Relaxed point defects in TiVC (I-42d)

Each is one defect in a periodic cell, named by the atoms that it adds and removes. Nearby atoms may have rearranged, and its site needn't be the most stable one. Unless it was free, the lattice is the bulk crystal's, which may come from another functional.

One interstitial He atom (C16HeTi16V16), relaxed in r2SCAN with the lattice free:
49
Lattice="-6.9029 0 -6.0689 0 6.9029 -6.0689 6.9029 0 -6.0689" pbc="T T T"
V 1.764 6.536 -15.9
V -0.365 5.157 -14.399
C 1.648 5.174 -14.408
V -1.726 3.082 -12.893
V 1.729 3.817 -12.891
C -1.722 5.089 -12.895
Ti -5.059 6.612 -12.927
Ti 1.743 6.62 -12.894
C -1.796 1.699 -11.375
C -5.107 5.204 -11.375
V -3.086 5.174 -11.384
Ti -0.283 5.16 -11.382
C 1.814 5.181 -11.381
V 3.821 5.177 -11.382
Ti 0.291 1.844 -11.349
C 1.723 1.646 -9.855
Ti -1.735 3.161 -9.865
Ti 5.159 3.157 -9.863
Ti -5.168 3.742 -9.865
Ti 1.744 3.746 -9.863
C -1.729 5.255 -9.868
C 5.18 5.257 -9.855
V 1.746 6.538 -9.877
V -1.764 0.367 -9.831
C 5.257 1.723 -8.351
V -0.367 5.139 -8.376
C 1.646 5.18 -8.351
Ti -3.742 1.735 -8.342
C -1.648 1.729 -8.339
V 0.365 1.746 -8.33
Ti 3.157 1.744 -8.344
Ti -3.161 5.168 -8.342
Ti 3.746 5.159 -8.344
Ti 5.059 0.291 -6.858
Ti -1.743 0.283 -6.825
C -5.204 1.796 -6.832
C 1.722 1.814 -6.826
V -1.729 3.086 -6.822
V 1.726 3.821 -6.824
C -1.699 5.107 -6.832
V -3.821 1.726 -5.313
C -1.814 1.722 -5.312
Ti 0.283 1.743 -5.313
V 3.086 1.729 -5.315
Ti -0.291 5.059 -5.28
V -1.746 0.365 -3.808
C 1.729 1.648 -3.799
V 0.367 1.764 -2.307
He 0 0 0

One interstitial N atom (C24NTi24V24), relaxed in r2SCAN with the lattice free:
73
Lattice="6.807 -6.8321 0 6.9957 7.0207 0 -3.4978 -3.5103 9.035" pbc="T T T"
C 4.999 -5.122 0.725
Ti 7.1 -4.99 0.739
Ti 6.578 -1.761 0.742
C 1.794 -1.717 0.725
Ti 7.21 1.942 0.742
Ti 6.688 5.171 0.739
C 8.679 -1.604 0.774
V 3.8 -1.482 0.789
V 10.701 -1.463 0.764
V 3.087 1.644 0.764
V 9.988 1.663 0.789
C 5.109 1.785 0.774
Ti 4.99 -3.688 2.232
Ti 1.802 -3.152 2.232
V 5.197 -6.478 2.257
Ti 8.67 -3.064 2.26
C 5.165 -1.579 2.265
C 12.066 -1.481 2.262
V 1.596 -0.361 2.257
V 8.454 -0.27 2.285
V 5.335 0.451 2.285
C 1.722 1.663 2.262
C 8.623 1.761 2.265
Ti 5.118 3.245 2.26
Ti 3.076 -5.274 3.758
C 5.176 -5.111 3.753
V 7.2 -4.98 3.775
V -0.407 -1.859 3.775
V 6.489 -1.831 3.76
C 1.616 -1.729 3.753
Ti 3.717 -1.565 3.758
C 8.502 -1.628 3.786
Ti 10.599 -1.473 3.753
Ti 3.189 1.654 3.753
C 5.286 1.81 3.786
V 7.299 2.013 3.76
Ti 5.184 -6.565 5.249
Ti 1.609 -0.275 5.249
C 1.659 -5.073 5.274
C 8.572 -5.012 5.272
V 4.967 -3.792 5.272
V 1.826 -3.047 5.272
V 8.727 -2.99 5.267
C -1.779 -1.827 5.272
C 5.133 -1.766 5.274
Ti 8.416 -0.171 5.328
Ti 5.372 0.352 5.328
V 5.061 3.172 5.267
V 3.708 -8.442 6.789
V 3.006 -5.285 6.786
C 5.017 -5.151 6.778
Ti 0.227 -4.984 6.771
Ti 7.114 -5.023 6.765
Ti 6.565 -1.856 6.771
Ti -0.322 -1.817 6.765
C 1.775 -1.688 6.778
C 8.737 -1.704 6.768
V 3.786 -1.554 6.786
N 6.894 0.091 6.807
V 3.085 1.602 6.789
C 5.051 1.885 6.768
V 1.388 -7.257 8.209
V 5.405 0.418 8.209
C 5.064 -8.49 8.285
V 5.224 -6.477 8.306
C 1.632 -5.226 8.295
Ti -1.898 -3.764 8.285
Ti 5.002 -3.71 8.285
Ti 1.79 -3.13 8.285
Ti 8.691 -3.075 8.285
C 5.16 -1.613 8.295
V 1.569 -0.363 8.306
C 1.728 1.651 8.285

One interstitial Ni atom (C24NiTi24V24), relaxed in r2SCAN with the lattice free:
73
Lattice="6.9001 -6.9009 -0.0036 6.9434 6.9442 -0.0334 3.4472 3.4523 9.0704" pbc="T T T"
V 3.878 -1.743 0.732
Ti 6.657 -1.72 0.743
C 8.756 -1.691 0.736
V 3.116 1.738 0.739
C 5.132 1.735 0.744
Ti 7.223 1.767 0.731
V 10.006 1.78 0.721
C 12.035 1.784 0.7
Ti 6.677 5.229 0.736
C 8.798 5.211 0.7
Ti 7.207 -5.226 0.794
V 10.774 -1.676 0.764
V 2.052 -0.329 2.161
V 11.882 0.459 2.18
Ti 12.105 3.213 2.228
Ti 8.708 3.788 2.236
Ti 8.697 -3.122 2.252
C 5.224 -1.639 2.265
V 8.685 -0.34 2.251
V 5.177 0.385 2.256
C 1.783 1.7 2.273
C 8.64 1.686 2.252
Ti 5.157 3.181 2.25
C 5.319 5.305 2.33
Ni 6.942 6.536 2.986
C 12.177 1.785 3.742
V 14.237 1.918 3.746
C 8.569 5.247 3.704
Ti 10.695 5.221 3.741
V 6.553 -1.768 3.783
C 8.579 -1.698 3.774
Ti 10.685 -1.694 3.763
Ti 3.179 1.726 3.796
C 5.269 1.72 3.775
V 7.295 1.8 3.774
Ti 10.082 1.757 3.769
V 6.545 4.672 4.025
Ti 12.195 0.291 5.233
Ti 8.562 6.634 5.235
V 8.694 -3.069 5.289
Ti 8.618 -0.27 5.285
Ti 5.224 0.277 5.283
C 8.655 1.833 5.28
C 15.567 1.842 5.261
V 5.021 3.044 5.331
V 12.082 3.107 5.273
V 8.719 3.854 5.264
C 12.126 5.128 5.254
C 5.148 5.071 5.358
C 8.713 -1.714 6.797
V 10.731 -1.667 6.83
C 5.101 1.69 6.819
V 10.02 1.693 6.783
C 12.038 1.725 6.769
Ti 7.211 1.778 6.786
Ti 14.135 1.781 6.779
Ti 6.638 5.146 6.832
C 8.746 5.211 6.78
Ti 13.559 5.186 6.769
V 10.763 5.255 6.771
V 10.021 8.603 6.77
C 12.078 -1.626 8.331
V 8.611 -0.36 8.308
V 12.132 0.394 8.304
C 8.67 1.66 8.291
Ti 5.183 3.159 8.308
Ti 12.105 3.186 8.282
Ti 8.686 3.759 8.291
Ti 15.577 3.78 8.273
C 12.107 5.284 8.28
V 8.641 6.56 8.301
V 12.166 7.301 8.281
C 8.672 8.575 8.303

One interstitial H atom (C24HTi24V24), relaxed in r2SCAN with the lattice free:
73
Lattice="6.8798 -6.8781 0 6.9204 6.9186 0 -3.4602 -3.4593 9.0785" pbc="T T T"
C 5.062 -5.159 0.744
Ti 7.155 -5.114 0.737
C 1.784 -1.713 0.741
V 3.8 -1.66 0.744
Ti 6.592 -1.732 0.737
C 8.685 -1.687 0.744
V 10.697 -1.641 0.748
V 3.067 1.692 0.744
C 5.083 1.745 0.741
V 9.97 1.714 0.748
Ti 7.18 1.781 0.737
Ti 6.608 5.169 0.737
V 1.637 -0.363 2.237
V 5.23 0.395 2.237
V 5.186 -6.507 2.261
Ti 5.12 -3.715 2.252
Ti 1.729 -3.151 2.251
Ti 8.626 -3.13 2.252
C 5.163 -1.618 2.256
C 12.057 -1.602 2.256
V 8.56 -0.339 2.261
C 1.704 1.65 2.256
C 8.61 1.674 2.256
Ti 5.138 3.183 2.251
Ti 3.13 -5.187 3.766
C 5.225 -5.147 3.768
V 7.236 -5.106 3.774
V -0.392 -1.757 3.772
C 1.616 -1.717 3.766
Ti 3.714 -1.689 3.756
V 6.51 -1.74 3.774
C 8.522 -1.699 3.768
Ti 10.617 -1.659 3.766
Ti 3.152 1.721 3.756
C 5.251 1.75 3.766
V 7.259 1.79 3.772
H 3.433 0.016 4.57
Ti 5.171 -6.59 5.278
C 1.698 -5.08 5.284
C 8.6 -5.053 5.285
V 5.096 -3.8 5.284
V 1.747 -3.07 5.285
V 8.65 -3.046 5.284
C -1.752 -1.806 5.284
C 5.146 -1.793 5.285
Ti 1.67 -0.274 5.284
Ti 8.576 -0.256 5.278
Ti 5.196 0.306 5.284
V 5.12 3.102 5.285
V 3.778 -8.565 6.798
V 3.048 -5.2 6.798
C 5.062 -5.161 6.796
Ti 0.256 -5.134 6.794
Ti 7.155 -5.116 6.789
Ti -0.309 -1.752 6.794
C 1.788 -1.71 6.796
V 3.803 -1.693 6.82
Ti 6.592 -1.73 6.789
C 8.685 -1.685 6.796
V 3.064 1.725 6.82
C 5.078 1.742 6.796
C 5.138 -8.519 8.308
V 1.644 -7.257 8.312
V 5.182 -6.508 8.312
C 1.688 -5.245 8.308
Ti -1.784 -3.735 8.306
Ti 5.118 -3.718 8.304
Ti 1.73 -3.152 8.306
Ti 8.628 -3.128 8.304
C 5.169 -1.622 8.313
V 1.663 -0.361 8.313
V 5.204 0.393 8.313
C 1.697 1.654 8.313

One interstitial B atom (BC24Ti24V24), relaxed in r2SCAN with the lattice free:
73
Lattice="6.8281 -6.8429 0 6.9874 7.0021 0 -3.4937 -3.501 9.0624" pbc="T T T"
Ti 7.158 -5.031 0.743
C 8.702 -1.626 0.747
V 10.718 -1.542 0.745
V 3.125 1.661 0.745
C 5.141 1.745 0.747
Ti 6.685 5.15 0.742
C 5.056 -5.172 0.772
C 1.8 -1.711 0.772
Ti 6.606 -1.743 0.751
V 3.816 -1.599 0.771
V 10.027 1.719 0.771
Ti 7.237 1.862 0.751
Ti 8.708 -3.066 2.243
Ti 5.135 3.185 2.243
V 5.261 -6.551 2.311
Ti 5.068 -3.711 2.256
Ti 1.788 -3.172 2.256
C 5.181 -1.603 2.273
C 12.058 -1.575 2.253
V 1.595 -0.332 2.311
V 8.536 -0.294 2.274
V 5.307 0.413 2.274
C 1.785 1.694 2.253
C 8.662 1.723 2.273
Ti 3.131 -5.281 3.771
C 5.213 -5.08 3.792
V 7.289 -4.913 3.782
V -0.433 -1.97 3.782
C 1.643 -1.803 3.792
V 6.516 -1.753 3.785
C 8.533 -1.663 3.783
Ti 3.725 -1.602 3.771
Ti 10.625 -1.555 3.768
B 0.014 -0.02 3.751
Ti 3.218 1.674 3.768
C 5.31 1.782 3.783
V 7.327 1.872 3.785
Ti 5.21 -6.611 5.269
C 1.702 -5.115 5.289
C 8.623 -4.994 5.299
V 5.031 -3.791 5.304
V 1.825 -3.092 5.304
V 8.741 -2.986 5.312
C -1.767 -1.889 5.299
C 5.154 -1.768 5.289
Ti 1.645 -0.271 5.269
Ti 8.57 -0.21 5.286
Ti 5.273 0.33 5.286
V 5.102 3.105 5.312
V 3.735 -8.531 6.819
V 3.037 -5.286 6.81
C 5.056 -5.159 6.795
Ti 0.245 -5.144 6.787
Ti 7.158 -5.023 6.796
Ti -0.302 -1.859 6.796
C 1.799 -1.724 6.795
Ti 6.611 -1.739 6.787
V 3.819 -1.596 6.81
C 8.708 -1.627 6.815
V 3.121 1.648 6.819
C 5.135 1.746 6.815
C 5.108 -8.529 8.308
V 1.556 -7.296 8.327
V 5.224 -6.501 8.309
C 1.664 -5.278 8.312
Ti -1.835 -3.795 8.307
Ti 5.076 -3.705 8.296
Ti 1.78 -3.177 8.296
Ti 8.691 -3.088 8.307
C 5.192 -1.605 8.312
V 1.632 -0.382 8.309
V 5.3 0.413 8.327
C 1.747 1.647 8.308

One interstitial F atom (C24FTi24V24), relaxed in r2SCAN with the lattice free:
73
Lattice="6.8962 -6.9132 0.0001 6.9166 6.9328 0 -3.4583 -3.4664 9.0798" pbc="T T T"
F 0.002 -0.003 0.49
C 5.055 -5.165 0.801
Ti 7.188 -4.938 0.766
C 1.846 -1.755 0.801
Ti 6.625 -1.758 0.784
V 3.84 -1.698 0.796
C 8.722 -1.707 0.79
V 10.734 -1.716 0.783
V 3.084 1.728 0.783
C 5.096 1.72 0.79
V 9.977 1.71 0.796
Ti 7.193 1.77 0.784
Ti 6.629 4.951 0.766
V 5.115 -6.524 2.345
Ti 5.132 -3.732 2.307
Ti 1.768 -3.188 2.307
Ti 8.69 -3.152 2.305
C 5.2 -1.641 2.308
C 12.108 -1.623 2.282
V 1.786 -0.396 2.345
V 8.627 -0.36 2.301
V 5.191 0.373 2.301
C 1.709 1.635 2.282
C 8.617 1.654 2.308
Ti 5.127 3.164 2.305
Ti 3.149 -5.215 3.819
C 5.249 -5.167 3.823
V 7.268 -5.153 3.806
V -0.367 -1.768 3.806
C 1.652 -1.753 3.823
V 6.544 -1.755 3.824
Ti 3.751 -1.705 3.819
C 8.558 -1.718 3.818
Ti 10.655 -1.68 3.805
Ti 3.163 1.692 3.805
C 5.259 1.73 3.818
V 7.273 1.767 3.824
Ti 5.206 -6.625 5.32
C 1.722 -5.113 5.332
C 8.62 -5.104 5.315
V 5.138 -3.825 5.33
V 1.762 -3.095 5.33
V 8.675 -3.079 5.327
C -1.72 -1.817 5.315
C 5.179 -1.807 5.332
Ti 1.695 -0.295 5.32
Ti 8.601 -0.277 5.33
Ti 5.216 0.29 5.33
V 5.142 3.092 5.327
V 3.816 -8.556 6.807
Ti 0.281 -5.168 6.839
V 3.079 -5.235 6.842
C 5.099 -5.184 6.837
Ti 7.195 -5.147 6.836
Ti -0.294 -1.773 6.836
Ti 6.62 -1.752 6.839
C 1.802 -1.736 6.837
V 3.821 -1.685 6.842
C 8.719 -1.717 6.843
V 3.084 1.636 6.807
C 5.098 1.729 6.843
C 5.152 -8.566 8.337
C 1.749 1.646 8.337
V 1.661 -7.279 8.352
V 5.25 -6.535 8.358
C 1.725 -5.269 8.352
Ti -1.747 -3.768 8.352
Ti 5.159 -3.745 8.352
Ti 1.742 -3.175 8.352
Ti 8.648 -3.152 8.352
C 5.175 -1.651 8.352
V 1.651 -0.385 8.358
V 5.24 0.359 8.352
